Relaxed structures from a DFT study of interstitial La in Al2La (Fd-3m)

They can include metastable forms and reference structures, such as a clean host or a free molecule. Learned potentials proposed many of the starting structures, and made any amorphous part.

A periodic cell (Al64La33), relaxed in r2SCAN:
97
Lattice="8.1341 8.1341 8.1341 -8.1341 8.1341 8.1341 8.1341 -8.1341 8.1341" pbc="T T T"
La 0.952 0.952 0.952
Al 3.151 0.997 3.151
Al 0.996 3.152 3.151
La 4.05 4.051 4.05
Al 3.065 -1.045 5.118
Al 5.091 0.997 5.091
Al -1.045 3.066 5.119
Al 0.997 5.092 5.091
La 5.743 5.744 5.744
La 6.111 -2.015 6.111
La 2.004 2.005 6.101
La -2.016 6.111 6.111
Al 6.957 -6.516 6.957
Al -6.517 6.957 6.957
Al 3.017 -3.018 7.126
Al 7.126 1.052 7.126
Al -3.019 3.018 7.126
Al 5.059 2.979 7.147
Al 2.978 5.059 7.147
Al 1.051 7.127 7.126
Al 7.366 7.366 7.365
La 8.119 -3.873 8.119
La 4.047 0.005 8.138
La 0.005 4.048 8.138
La 8.093 4.245 8.094
La -3.874 8.12 8.119
La 4.245 8.094 8.093
Al 5.058 -3.007 9.149
Al 7.105 -0.961 9.143
Al 9.135 1.061 9.135
Al -3.008 5.059 9.149
Al -0.962 7.106 9.143
Al 1.061 9.136 9.135
Al 1.001 1.002 9.195
Al 3.024 3.025 9.162
Al 5.024 5.025 9.203
Al 6.956 6.957 9.751
La 10.139 -2.033 10.139
La -2.034 10.139 10.139
La 2.034 -2.029 10.177
La -2.03 2.035 10.176
La 6.104 2.043 10.168
La 10.205 6.021 10.205
La 2.042 6.105 10.168
La 6.019 10.207 10.206
Al 7.089 -3.015 11.2
Al 5.115 -1.008 11.151
Al 3.046 1.007 11.174
Al 11.158 1.029 11.158
Al 1.006 3.046 11.174
Al 9.14 3.041 11.18
Al -1.008 5.116 11.151
Al -3.016 7.089 11.199
Al 3.04 9.141 11.18
Al 1.028 11.159 11.158
Al 7.087 4.939 11.327
Al 4.939 7.088 11.327
La 12.147 4.112 12.147
La 4.112 12.148 12.147
La 8.139 0.005 12.182
La 4.013 4.014 12.246
La 0.004 8.139 12.182
La 8.118 8.119 12.394
Al 3.193 -1.046 13.073
Al -1.046 3.193 13.073
Al 11.112 -0.986 13.193
Al 5.126 1.016 13.193
Al 13.158 1.069 13.158
Al 7.126 3.018 13.249
Al 1.015 5.127 13.192
Al 3.017 7.127 13.249
Al -0.987 11.113 13.193
Al 1.069 13.159 13.159
Al 9.149 5.059 13.26
Al 5.058 9.15 13.26
La 10.177 2.035 14.239
La 2.072 2.072 14.154
La 2.034 10.177 14.239
La 6.111 6.111 14.252
Al 7.172 1.01 15.239
Al 5.119 3.066 15.223
Al 13.073 3.193 15.222
Al 3.065 5.12 15.223
Al 1.009 7.173 15.239
Al 3.193 13.074 15.222
Al 9.143 7.106 15.307
Al 7.105 9.144 15.307
La 8.138 4.048 16.273
La 4.047 8.139 16.273
Al 11.174 3.047 17.274
Al 3.151 3.152 17.265
Al 5.091 5.092 17.265
Al 7.126 7.127 17.319
Al 3.046 11.175 17.275
Al 7.147 5.059 19.247
Al 5.059 7.148 19.247
La 8.093 8.094 20.512

A periodic cell (Al64La33), relaxed in r2SCAN:
97
Lattice="8.1341 8.1341 8.1341 -8.1341 8.1341 8.1341 8.1341 -8.1341 8.1341" pbc="T T T"
La 2.044 -2.017 2.044
Al 3.045 1.038 3.045
La 4.048 -3.987 4.048
La 0.029 0.014 4.078
Al 3.059 -0.983 5.098
Al 5.111 1.051 5.111
Al -1.029 3.053 5.092
La 5.725 4.203 5.724
La 6.101 -2.022 6.101
La 2.068 2.069 6.099
La -2.043 6.102 6.112
Al 5.078 -5.051 7.116
Al -1.01 1.015 7.116
Al 7.111 1.018 7.111
Al -3.031 3.067 7.124
Al -5.088 5.099 7.126
Al 3.01 5.058 7.146
Al 7.221 -6.848 7.221
Al -7.064 7.158 7.176
Al 4.84 2.517 7.656
La 4.082 8.121 8.129
La 8.157 -3.988 8.157
La -0.023 4.058 8.159
La 8.159 4.098 8.16
La -4.057 8.148 8.163
La 3.958 -0.217 8.257
Al 9.143 1.035 9.143
Al 5.091 5.049 9.05
Al -3.047 5.095 9.145
Al -1.03 7.116 9.127
Al 9.17 -7.08 9.171
Al 5.094 -3.093 9.18
Al 7.093 -1.012 9.172
Al 0.976 0.985 9.173
Al 7.176 7.158 9.205
Al 2.915 2.995 9.275
La 10.128 -1.986 10.128
La -2.044 2.046 10.146
La 2.027 6.079 10.178
La -2.036 10.203 10.202
La 6.102 10.16 10.177
La 6.154 1.994 10.288
Al 9.065 -5.096 11.168
Al 7.092 -3.044 11.203
Al 5.077 -1.043 11.235
Al 3.026 0.976 11.239
Al 11.159 1.071 11.159
Al 0.979 3.015 11.225
Al 9.154 3.084 11.18
Al -1.046 5.046 11.167
Al 7.126 5.099 11.18
Al 5.11 7.1 11.167
Al -3.037 7.151 11.194
Al 3.105 9.111 11.16
La 11.872 -3.891 11.872
La 0.122 7.916 12.092
La 8.113 0.02 12.196
La 4.081 4.061 12.174
La 4.039 12.196 12.216
Al -0.478 10.65 12.975
Al 13.127 1.238 13.127
Al 9.088 -3.022 13.226
Al 3.032 -1.034 13.245
Al 11.156 -0.959 13.184
Al 5.076 1.004 13.247
Al -1.018 3.083 13.213
Al 7.124 3.067 13.238
Al 1.045 5.041 13.229
Al 9.144 5.095 13.222
Al 3.1 7.091 13.212
Al 5.112 9.138 13.211
Al 0.916 13.183 13.226
La 2.043 2.025 14.237
La 10.146 2.046 14.225
La 6.111 6.102 14.225
La 14.303 -1.285 14.305
La 2.153 10.128 14.289
Al 9.154 -1.022 15.239
Al 5.092 3.053 15.24
Al 11.167 5.046 15.223
Al 3.068 5.091 15.226
Al 1.037 7.122 15.227
Al 9.127 7.116 15.239
Al 7.116 1.015 15.258
La 8.158 4.058 16.246
La 4.062 8.154 16.248
Al 9.173 0.985 17.244
Al 3.033 3.038 17.199
Al 11.225 3.015 17.248
Al 5.091 5.112 17.223
Al 7.105 7.112 17.288
Al 3.045 11.218 17.288
La 10.177 6.079 18.296
Al 9.274 2.995 19.184
Al 7.146 5.059 19.278
Al 5.05 7.175 19.291
La 8.128 8.121 20.35

A periodic cell (Al64La33), relaxed in r2SCAN:
97
Lattice="8.1341 8.1341 8.1341 -8.1341 8.1341 8.1341 8.1341 -8.1341 8.1341" pbc="T T T"
Al 0.893 0.881 0.976
Al 3.022 0.976 3.039
La -4.057 4.078 4.083
La 3.997 4.137 4.83
Al 3.063 -1.014 5.093
Al -0.999 3.077 5.082
Al 5.118 0.989 5.156
La 6.106 -2.054 6.135
La 2.039 2.049 6.101
La -2.044 6.13 6.129
La 6.086 6.095 6.101
Al 1.058 -0.995 7.1
Al -0.993 1.071 7.091
Al -3.043 3.079 7.119
Al -5.082 5.091 7.13
Al 7.143 0.991 7.186
Al 0.997 7.137 7.17
Al 5.175 2.959 7.352
Al 2.946 5.188 7.401
La 8.014 -4.013 8.109
La -0.009 4.069 8.14
La 4.077 -0.021 8.161
La 8.156 4.057 8.161
La -4.065 8.168 8.184
Al 1.054 1.057 9.13
Al 7.077 7.08 9.13
Al 5.064 -3.044 9.182
Al 7.122 -1.014 9.199
Al 9.148 1.012 9.199
Al 3.052 3.045 9.198
Al -3.058 5.072 9.168
Al 5.089 5.082 9.199
Al -1 7.031 9.153
Al 1.103 9.134 9.153
La 6.128 -6.086 10.177
La 2.056 -2.009 10.173
La 10.142 -2.008 10.214
La 10.143 6.078 10.173
La 6.12 2.015 10.262
La 2.011 6.123 10.261
La -1.703 9.837 10.358
Al 9.252 -5.076 11.165
Al 7.122 -3.042 11.214
Al 5.08 -1.023 11.21
Al 3.079 0.999 11.161
Al 11.176 1.012 11.214
Al 0.988 3.061 11.156
Al 9.157 3.054 11.21
Al -1.035 5.058 11.206
Al 7.135 5.055 11.161
Al -3.058 7.055 11.227
Al 5.073 7.146 11.156
Al 3.076 9.169 11.206
Al 1.079 11.192 11.227
La 0.006 0.01 12.194
La 8.124 0.01 12.232
La 4.066 4.068 12.227
La 12.19 4.058 12.217
La 8.124 8.128 12.194
La 0.04 8.094 12.263
Al 3.063 -1.041 13.231
Al 13.191 0.999 13.216
Al -1.067 3.044 13.206
Al 0.996 5.059 13.238
Al 9.175 5.071 13.231
Al 3.075 7.138 13.238
Al 5.09 9.201 13.206
Al 1.014 13.206 13.227
Al 9.097 -2.992 13.273
Al 11.126 -0.963 13.273
Al 5.07 1.026 13.266
Al 7.108 3.064 13.266
Al -0.989 11.151 13.29
La 1.911 1.925 14.032
La 6.209 6.222 14.032
La 10.139 2.044 14.264
La 2.054 10.163 14.269
Al 15.197 0.992 15.226
Al 0.995 15.211 15.234
Al 7.123 1.011 15.288
Al 13.189 3.043 15.253
Al 5.057 3.077 15.3
Al 3.057 5.077 15.268
Al 11.178 5.083 15.264
Al 1.025 7.11 15.284
La 4.013 8.254 16.243
La 12.2 0.009 16.275
La 8.1 4.065 16.318
Al 2.511 2.807 16.766
Al 5.327 5.622 16.767
Al 7.253 7.241 17.244
Al 11.196 3.058 17.302
Al 3.043 11.204 17.317
La 6.086 10.14 18.311
La 4.444 3.69 18.452
Al 7.158 5.112 19.308
Al 5.076 7.016 19.299

A periodic cell (Al64La33), relaxed in r2SCAN:
97
Lattice="8.1341 8.1341 8.1341 -8.1341 8.1341 8.1341 8.1341 -8.1341 8.1341" pbc="T T T"
Al 0.915 0.866 0.98
Al 0.915 3.085 3.2
La 0.02 -0.006 4.071
La -4.048 4.071 4.09
Al 3.079 -1.029 5.094
Al -1.035 3.062 5.109
Al 1.014 5.098 5.11
Al 5.076 0.966 5.212
La 6.114 -2.067 6.132
La 2.047 2.037 6.097
La -2.034 6.102 6.11
Al 1.047 -1.012 7.101
Al -0.989 1.044 7.096
Al 5.098 3.038 7.127
Al -3.023 3.09 7.123
Al -5.073 5.096 7.124
Al 3.061 5.075 7.103
Al 1.031 7.105 7.142
Al 7.141 0.995 7.166
La 7.95 -3.991 8.057
La 4.065 -0.025 8.149
La 0.027 4.05 8.128
La 4.086 8.11 8.128
La -4.032 8.133 8.165
Al 1.046 1.037 9.137
Al 3.06 3.025 9.109
Al 5.111 5.076 9.109
Al -0.964 6.987 9.139
Al 7.099 7.091 9.137
Al 1.149 9.1 9.139
Al 5.046 -3.058 9.174
Al 7.116 -1.001 9.19
Al 9.137 1.021 9.19
Al -3.036 5.073 9.162
La 6.12 -6.098 10.164
La 10.164 -2.028 10.217
La 6.1 2.036 10.184
La -6.087 6.102 10.163
La 2.068 6.068 10.177
La -1.525 9.661 10.672
Al 7.092 -3.031 11.209
Al 5.074 -1.043 11.162
Al 3.033 0.991 11.155
Al 11.167 1.044 11.209
Al 1.003 3.01 11.179
Al 9.179 3.062 11.162
Al -0.993 5.034 11.204
Al 7.146 5.103 11.155
Al -3.058 6.987 11.233
Al 5.126 7.133 11.179
Al 3.103 9.129 11.204
Al -5.001 9.177 11.157
Al 1.149 11.195 11.233
La 3.994 4.143 12.014
La 8.142 -0.006 12.217
La 12.199 4.05 12.224
La -4.032 12.169 12.201
La 0.144 7.993 12.342
Al 5.051 0.866 13.112
Al 7.27 3.085 13.112
Al 3.038 -1.045 13.211
Al 11.172 -1.012 13.244
Al 13.208 1.037 13.243
Al -1.019 3.01 13.2
Al 9.181 5.098 13.211
Al 5.126 9.155 13.2
Al 1.031 13.191 13.229
Al 1.055 5.02 13.252
Al 3.116 7.081 13.252
Al -0.964 11.195 13.346
La 2.03 1.982 14.227
La 10.168 2.037 14.244
La 6.154 6.106 14.227
La -2.035 14.223 14.231
La 2.069 10.156 14.266
Al 5.106 3.03 14.507
Al 15.226 0.991 15.23
Al 1.014 15.223 15.235
Al 7.093 1.043 15.33
Al 13.18 3.025 15.257
Al 3.108 5.028 15.306
Al 11.174 5.075 15.258
Al 1.055 7.081 15.314
La 3.993 8.32 16.191
La 8.138 4.034 16.299
La 0.027 12.205 16.283
La 5.05 3.087 17.248
Al 7.271 7.221 17.248
Al 2.309 3.029 17.304
Al 11.198 3.038 17.296
Al 5.107 5.828 17.304
Al 3.06 11.224 17.309
La 10.168 6.089 18.297
La 6.1 10.15 18.298
Al 7.093 5.003 19.291
Al 5.051 7.221 19.468
La 8.142 8.117 20.339

A periodic cell (Al64La33), relaxed in r2SCAN:
97
Lattice="8.1341 8.1341 8.1341 -8.1341 8.1341 8.1341 8.1341 -8.1341 8.1341" pbc="T T T"
Al 3.002 0.937 3.001
Al 0.941 2.998 3.001
La 3.913 3.91 3.913
La 0.064 0.06 4.24
Al 5.05 0.95 5.048
Al 0.954 5.046 5.048
Al 3.054 -1.073 5.074
Al -1.069 3.05 5.074
La 5.582 5.579 5.581
La 6.091 -2.068 6.089
La 1.988 1.984 6.076
La -2.062 6.087 6.089
Al 5.021 2.904 7.114
Al 2.908 5.017 7.114
Al -6.387 7.082 7.084
Al 0.994 7.089 7.092
La 7.141 7.136 7.141
La 4.031 -0.033 8.124
La -0.029 4.026 8.125
La 8.089 4.049 8.088
La 4.054 8.085 8.088
La 8.198 -3.898 8.197
La -3.893 8.194 8.197
Al 7.08 -0.993 9.13
Al 0.996 0.992 9.149
Al 3.026 3.022 9.11
Al 5.098 5.093 9.057
Al -0.989 7.076 9.13
Al -7.185 9.079 9.081
Al 1.017 9.126 9.129
Al 5.045 -3.039 9.157
Al -3.035 5.042 9.156
Al 7.085 7.08 9.882
La 6.092 2.018 10.143
La 2.023 6.087 10.142
La -2.056 10.12 10.122
La 6.037 10.157 10.16
Al 5.092 -1.021 11.144
Al 3.043 1.015 11.143
Al 1.019 3.039 11.143
Al -1.017 5.088 11.144
Al 7.065 -3.063 11.187
Al 9.154 3.006 11.175
Al -3.058 7.061 11.187
Al 3.01 9.149 11.175
Al 0.978 11.156 11.158
Al 7.14 4.916 11.275
Al 4.92 7.136 11.274
La 8.105 -0.012 12.163
La 4.049 4.045 12.17
La 12.183 4.033 12.182
La -0.008 8.101 12.163
La 4.037 12.179 12.182
Al 3.142 -0.998 13.053
Al -0.994 3.138 13.053
Al 11.042 -1.023 13.153
Al 5.099 1.02 13.178
Al 7.117 3.007 13.225
Al 9.159 5.041 13.232
Al 1.024 5.095 13.178
Al 3.011 7.113 13.224
Al 5.045 9.155 13.232
Al -1.018 11.039 13.154
Al 0.923 13.228 13.231
La 2.027 2.022 14.169
La 10.157 2.005 14.224
La 6.091 6.087 14.203
La 2.01 10.153 14.224
Al 7.145 0.993 15.213
Al -1.049 1.743 15.216
Al 5.076 3.05 15.198
Al 3.054 5.072 15.197
Al 11.146 5.088 15.25
Al 0.997 7.141 15.213
Al -1.041 9.123 15.225
Al 5.092 11.142 15.25
Al 13.055 3.138 15.273
Al 9.131 7.076 15.278
Al 7.08 9.127 15.278
Al 3.142 13.051 15.273
La 8.126 4.026 16.238
La 4.031 8.122 16.238
Al 3.002 2.998 17.208
Al 5.05 5.046 17.221
Al 11.145 3.039 17.286
Al 7.093 7.089 17.26
Al 0.996 9.147 17.263
Al 3.043 11.14 17.286
La 1.988 6.073 18.255
La 10.144 6.087 18.29
La 6.091 10.14 18.289
La 2.027 14.167 18.293
Al 7.116 5.017 19.175
Al 5.021 7.112 19.175
Al 3.026 9.108 19.292
La 8.089 8.085 20.32
Al 5.098 9.054 21.364

A periodic cell (Al64La33), relaxed in r2SCAN:
97
Lattice="8.1341 8.1341 8.1341 -8.1341 8.1341 8.1341 8.1341 -8.1341 8.1341" pbc="T T T"
La -4.064 4.072 4.072
Al 3.071 -1.085 5.062
Al -1.067 3.052 5.062
Al 0.988 5.107 5.116
La 1.716 1.697 5.932
La 3.702 3.685 5.97
Al 5.103 -5.07 7.107
Al 3.071 -3.068 7.121
Al -3.05 3.053 7.121
Al -5.052 5.085 7.107
Al 5.634 2.802 7.657
Al 2.82 5.617 7.657
La 8.125 -4.083 8.129
La 4.078 0.029 8.106
La 0.047 4.06 8.106
La -4.065 8.107 8.129
Al 1.024 1.006 9.136
Al 3.09 3.072 9.123
Al 7.122 7.104 9.139
Al 5.095 -3.049 9.159
Al 7.152 -1.063 9.189
Al -3.031 5.077 9.159
Al 5.09 5.072 9.156
Al -1.045 7.134 9.189
La 2.057 -2.01 10.16
La -1.992 2.039 10.16
La -2.027 10.177 10.188
La 6.235 1.919 10.392
La 1.937 6.217 10.392
Al 9.136 -5.123 11.134
Al -5.105 9.117 11.133
Al 7.133 -3.068 11.196
Al 5.084 -1.046 11.193
Al 3.076 1.02 11.157
Al 9.214 3.038 11.217
Al 1.038 3.058 11.157
Al -1.028 5.066 11.193
Al 7.151 5.054 11.186
Al -3.05 7.114 11.196
Al 5.072 7.132 11.186
Al 3.057 9.196 11.217
Al 1.011 11.205 11.208
La 0.023 0.005 12.191
La 8.141 0.004 12.229
La -4.044 4.052 12.206
La 4.08 4.062 12.196
La 0.022 8.123 12.229
La 8.107 8.089 12.16
Al 3.066 -1.029 13.214
Al -1.01 3.048 13.214
Al 9.181 5.052 13.218
Al -3.009 9.104 13.25
Al 5.071 9.163 13.218
Al 11.204 -1.124 13.259
Al 5.067 0.993 13.262
Al 7.159 3.055 13.267
Al 1.011 5.049 13.262
Al 3.073 7.14 13.268
Al -1.106 11.187 13.259
La 2.027 2.009 14.162
La 10.194 2 14.247
La 6.136 6.118 14.163
La 2.018 10.176 14.247
La 6.09 -2.015 14.251
La -1.997 6.072 14.251
Al 1.024 -1.02 15.225
Al -1.001 1.006 15.225
Al 5.095 3.039 15.225
Al 3.057 5.077 15.225
Al 9.028 -0.899 15.314
Al 7.093 1.052 15.293
Al 9.147 7.025 15.27
Al 1.07 7.075 15.293
Al -0.881 9.01 15.314
Al 7.043 9.128 15.27
La 12.267 0.114 16.315
La 8.156 4.063 16.283
La 4.081 8.138 16.283
La 0.132 12.249 16.315
Al 5.2 5.182 17.022
Al 2.972 2.954 17.071
Al 1.004 0.985 17.237
Al 9.139 1.066 17.332
Al 11.189 3.073 17.304
Al 7.149 7.131 17.254
Al 1.084 9.121 17.332
Al 3.091 11.171 17.304
La 14.226 2.023 18.288
La 2.061 6.089 18.322
La 2.041 14.208 18.288
Al 7.184 5.136 19.285
Al 5.155 7.166 19.285
Al 3.089 9.127 19.342
La 4.151 4.131 19.593
Al 9.159 5.087 21.343
Al 5.105 9.141 21.343
La 6.138 6.12 22.344

A periodic cell (Al64La33), relaxed in r2SCAN:
97
Lattice="8.1341 8.1341 8.1341 -8.1341 8.1341 8.1341 8.1341 -8.1341 8.1341" pbc="T T T"
Al 1.067 1.068 1.066
La 3.008 3.01 3.008
Al 3.066 0.269 3.065
Al 0.268 3.066 3.065
La 4.059 -4.054 4.059
La -4.055 4.06 4.059
La 4.568 4.569 4.567
Al 5.052 1.093 5.052
Al 1.092 5.053 5.052
Al 3.01 -1.125 5.229
Al -1.126 3.011 5.229
La 6.101 -2.021 6.101
La 2.06 2.062 6.097
La -2.022 6.102 6.101
La 6.236 6.237 6.236
Al 7.148 -7.058 7.147
Al 5.074 -5.048 7.096
Al 7.124 1.039 7.124
Al -5.049 5.075 7.096
Al -7.059 7.149 7.147
Al 1.038 7.125 7.124
Al 5.129 3.035 7.241
Al 3.034 5.13 7.241
La 8.123 -4.02 8.123
La 4.058 0.007 8.127
La 0.006 4.059 8.127
La -4.021 8.124 8.123
La 8.161 4.073 8.161
La 4.072 8.162 8.161
Al 5.051 -3.029 9.125
Al 7.107 -0.993 9.13
Al 1.02 1.021 9.133
Al -3.03 5.051 9.125
Al -0.994 7.108 9.13
Al 9.154 1 9.153
Al 3.057 3.058 9.156
Al 5.1 5.101 9.195
Al 7.148 7.149 9.209
Al 0.999 9.155 9.153
La 10.086 5.91 10.086
La 5.909 10.087 10.086
La 2.045 -2.014 10.158
La 10.195 -2.036 10.194
La -2.015 2.046 10.158
La 6.12 2.025 10.178
La 2.024 6.12 10.178
La -2.037 10.196 10.194
Al 7.008 -2.903 11.144
Al 3.07 1.02 11.139
Al 1.019 3.071 11.139
Al -2.905 7.009 11.144
Al 5.058 -0.995 11.166
Al 11.191 1.023 11.191
Al 9.153 3.006 11.204
Al -0.996 5.059 11.166
Al 7.096 5.075 11.219
Al 5.074 7.097 11.219
Al 3.005 9.154 11.204
Al 1.022 11.192 11.191
La 0.027 0.028 12.206
La 8.14 -0.006 12.192
La 4.059 4.06 12.213
La -0.007 8.141 12.192
La 8.123 8.124 12.247
Al 3.085 -1.037 13.208
Al 5.104 0.993 13.184
Al 13.234 1.062 13.234
Al 7.138 3.034 13.192
Al -1.038 3.086 13.208
Al 0.991 5.105 13.184
Al 9.126 5.052 13.238
Al 3.033 7.139 13.192
Al 5.051 9.127 13.238
Al 1.061 13.235 13.234
Al 11.168 -0.892 13.263
Al -0.893 11.17 13.263
La 1.952 1.953 14.043
La 6.101 6.102 14.246
La 10.158 2.046 14.253
La 2.045 10.159 14.253
Al 5.23 3.011 15.142
Al 3.01 5.231 15.142
Al 7.14 0.997 15.241
Al 0.997 7.141 15.241
Al 11.167 5.059 15.272
Al 9.131 7.108 15.274
Al 7.107 9.132 15.274
Al 5.058 11.168 15.272
La 8.127 4.059 16.274
La 4.058 8.128 16.274
Al 3.065 3.066 16.536
Al 11.139 3.071 17.287
Al 7.124 7.125 17.306
Al 3.07 11.14 17.287
Al 5.052 5.053 17.36
Al 7.242 5.13 19.302
Al 5.129 7.243 19.302

A periodic cell (Al64La33), relaxed in r2SCAN:
97
Lattice="8.1341 8.1341 8.1341 -8.1341 8.1341 8.1341 8.1341 -8.1341 8.1341" pbc="T T T"
La -0.005 0.02 4.052
Al 3.035 -1.047 5.041
Al -1.043 3.071 5.034
La 1.833 1.935 5.957
Al 4.567 2.818 6.558
Al -4.797 5.199 6.992
Al 5.118 -5.054 7.089
Al 3.065 -3.033 7.097
Al 1.032 -1.03 7.109
Al -3 3.056 7.097
Al 3.068 5.088 7.103
La 4.119 0.045 8.115
La 0.029 4.078 8.112
La 6.254 3.7 8.49
Al 5.103 -3.052 9.122
Al 7.162 -1.069 9.122
Al 1.067 1.036 9.116
Al 3.101 3.088 9.102
Al -3 5.093 9.135
Al 7.1 7.026 9.122
Al -1.043 7.157 9.119
Al 4.567 5.632 9.373
La 2.065 -1.994 10.136
La -6.097 6.106 10.132
La -1.937 2.025 10.165
La 1.833 6.233 10.255
La 6.293 1.714 10.477
Al 9.141 -5.08 11.113
Al 7.141 -3.066 11.145
Al -3.069 7.091 11.123
Al -5.107 9.137 11.109
Al 5.088 -1.093 11.18
Al 3.089 1.022 11.169
Al 9.225 3.027 11.191
Al 1.067 3.074 11.154
Al -1.038 5.065 11.181
Al 7.109 5.123 11.204
Al 3.027 9.216 11.188
Al 5.045 7.251 11.298
La 4.119 4.076 12.146
La 4.076 -4.055 12.171
La 0.033 0.021 12.17
La 8.199 -0.029 12.22
La -4.038 4.067 12.202
La -0.005 8.139 12.17
Al -3.089 9.026 13.073
Al 9.173 -3.064 13.176
Al 3.105 -0.987 13.177
Al 11.219 -1.014 13.204
Al -0.989 3.064 13.203
Al 1.032 5.082 13.221
Al 9.163 5.082 13.194
Al 3.035 7.15 13.237
Al 5.065 9.202 13.234
Al 5.088 1.01 13.283
Al 7.162 3.069 13.26
Al -1.034 11.203 13.299
La 6.196 -2 14.191
La 10.205 2.039 14.234
La 2.065 2.055 14.185
La -2.027 6.088 14.189
La 6.108 6.136 14.236
La 2.036 10.193 14.219
Al 1.074 -0.952 15.172
Al -0.985 1.023 15.222
Al 5.103 3.069 15.242
Al 3.065 5.093 15.223
Al 1.028 7.131 15.243
Al -1.025 9.12 15.201
Al 9.173 -0.985 15.255
Al 7.141 1.045 15.256
Al 7.096 9.144 15.259
La 4.076 0.02 16.246
La 12.178 0.13 16.193
La 0.018 4.068 16.236
La 0.766 12.283 16.177
La 8.152 4.089 16.257
La 4.096 8.123 16.257
Al 1.017 1.01 17.237
Al 3.055 3.054 17.235
Al 5.118 5.101 17.244
Al 9.141 1.078 17.27
Al 11.189 3.089 17.271
Al 7.145 7.122 17.26
Al 1.091 9.134 17.297
Al 3.288 11.104 17.355
La 14.246 2.016 18.266
La 6.112 2.059 18.308
La 2.07 6.09 18.286
Al 9.151 3.088 19.315
Al 7.149 5.103 19.302
Al 5.134 7.131 19.302
Al 3.121 9.136 19.323
La 4.044 4.132 20.194
Al 9.208 5.153 21.277
Al 5.134 9.156 21.328
La 6.148 6.136 22.323

A periodic cell (Al64La33), relaxed in r2SCAN:
97
Lattice="8.1341 8.1341 8.1341 -8.1341 8.1341 8.1341 8.1341 -8.1341 8.1341" pbc="T T T"
La -2.047 2.052 2.055
La 4.098 4.064 4.098
Al 3.006 -1.076 5.056
Al -1.058 3.075 5.063
Al 1.046 5.066 5.089
La 1.812 1.907 5.989
La 6.091 -2.01 6.112
Al 4.548 2.507 6.871
Al -4.868 5.17 7.023
Al 5.082 -5.077 7.122
Al 7.08 1.114 7.122
Al -3.021 3.047 7.109
Al 3.08 5.052 7.141
Al 1.046 7.104 7.128
La 6.232 4.441 7.755
La 8.131 -4.062 8.142
La 0.007 4.062 8.132
La 4.098 8.095 8.129
La 4.024 -0.125 8.184
Al 1.018 0.992 9.123
Al 3.048 3.052 9.14
Al -3.022 5.084 9.146
Al -1.059 7.13 9.118
Al 5.097 -3.074 9.154
Al 7.129 -1.017 9.156
Al 9.187 0.958 9.206
Al 7.088 7.155 9.176
Al 4.545 5.322 9.686
La 2.049 -2.033 10.144
La -2.047 10.139 10.142
La 10.178 -2.049 10.193
La -1.959 2.006 10.187
La 6.128 2.004 10.19
La 10.149 6.081 10.158
La 1.811 6.205 10.286
Al 7.078 5.071 11.079
Al -3.09 7.072 11.144
Al -5.12 9.124 11.14
Al 9.145 -5.076 11.157
Al 7.124 -3.059 11.175
Al 5.113 -1.016 11.184
Al 3.064 1.02 11.173
Al 9.187 2.987 11.235
Al 1.018 3.07 11.202
Al -1.064 5.069 11.21
Al 3.015 9.187 11.203
Al 5.025 7.248 11.304
La 4.075 -4.061 12.176
La 0.044 0.035 12.158
La 8.146 -0.015 12.208
La 12.189 4.061 12.207
La -0.026 8.12 12.192
La 8.109 8.135 12.207
La 4.023 4.008 12.318
Al -3.11 9.023 13.079
Al 3.1 -0.996 13.189
Al 11.202 -1.016 13.209
Al 5.113 1.009 13.21
Al 7.128 3.037 13.21
Al -1.015 3.071 13.232
Al 9.129 5.052 13.197
Al -1.046 11.151 13.174
Al 0.986 5.086 13.265
Al 3.006 7.137 13.269
Al 5.045 9.183 13.255
La 6.176 -2.02 14.213
La 2.05 2.05 14.226
La 10.178 2 14.242
La 6.091 6.082 14.204
La 2.016 10.168 14.246
Al 1.07 -0.993 15.214
Al 11.168 5.051 15.241
Al 9.121 7.062 15.242
Al 7.124 1.018 15.252
Al -0.993 1.075 15.256
Al 5.097 3.039 15.268
Al 3.033 5.087 15.277
Al 0.996 7.13 15.275
Al 7.071 9.118 15.259
La 4.075 0.017 16.255
La 8.131 4.051 16.255
La 4.055 8.12 16.267
La 0.744 12.127 16.336
Al 1.008 1.009 17.269
Al 9.145 1.036 17.269
Al 3.045 3.047 17.288
Al 11.179 3.039 17.28
Al 5.083 5.071 17.27
Al 7.12 7.095 17.256
Al 3.315 11.075 17.386
Al 5.067 7.13 19.229
Al 9.142 3.058 19.318
Al 7.141 5.071 19.253
Al 3.084 9.127 19.335
Al 9.205 5.113 21.321
Al 5.067 9.233 21.332
La 6.272 6.426 22.035
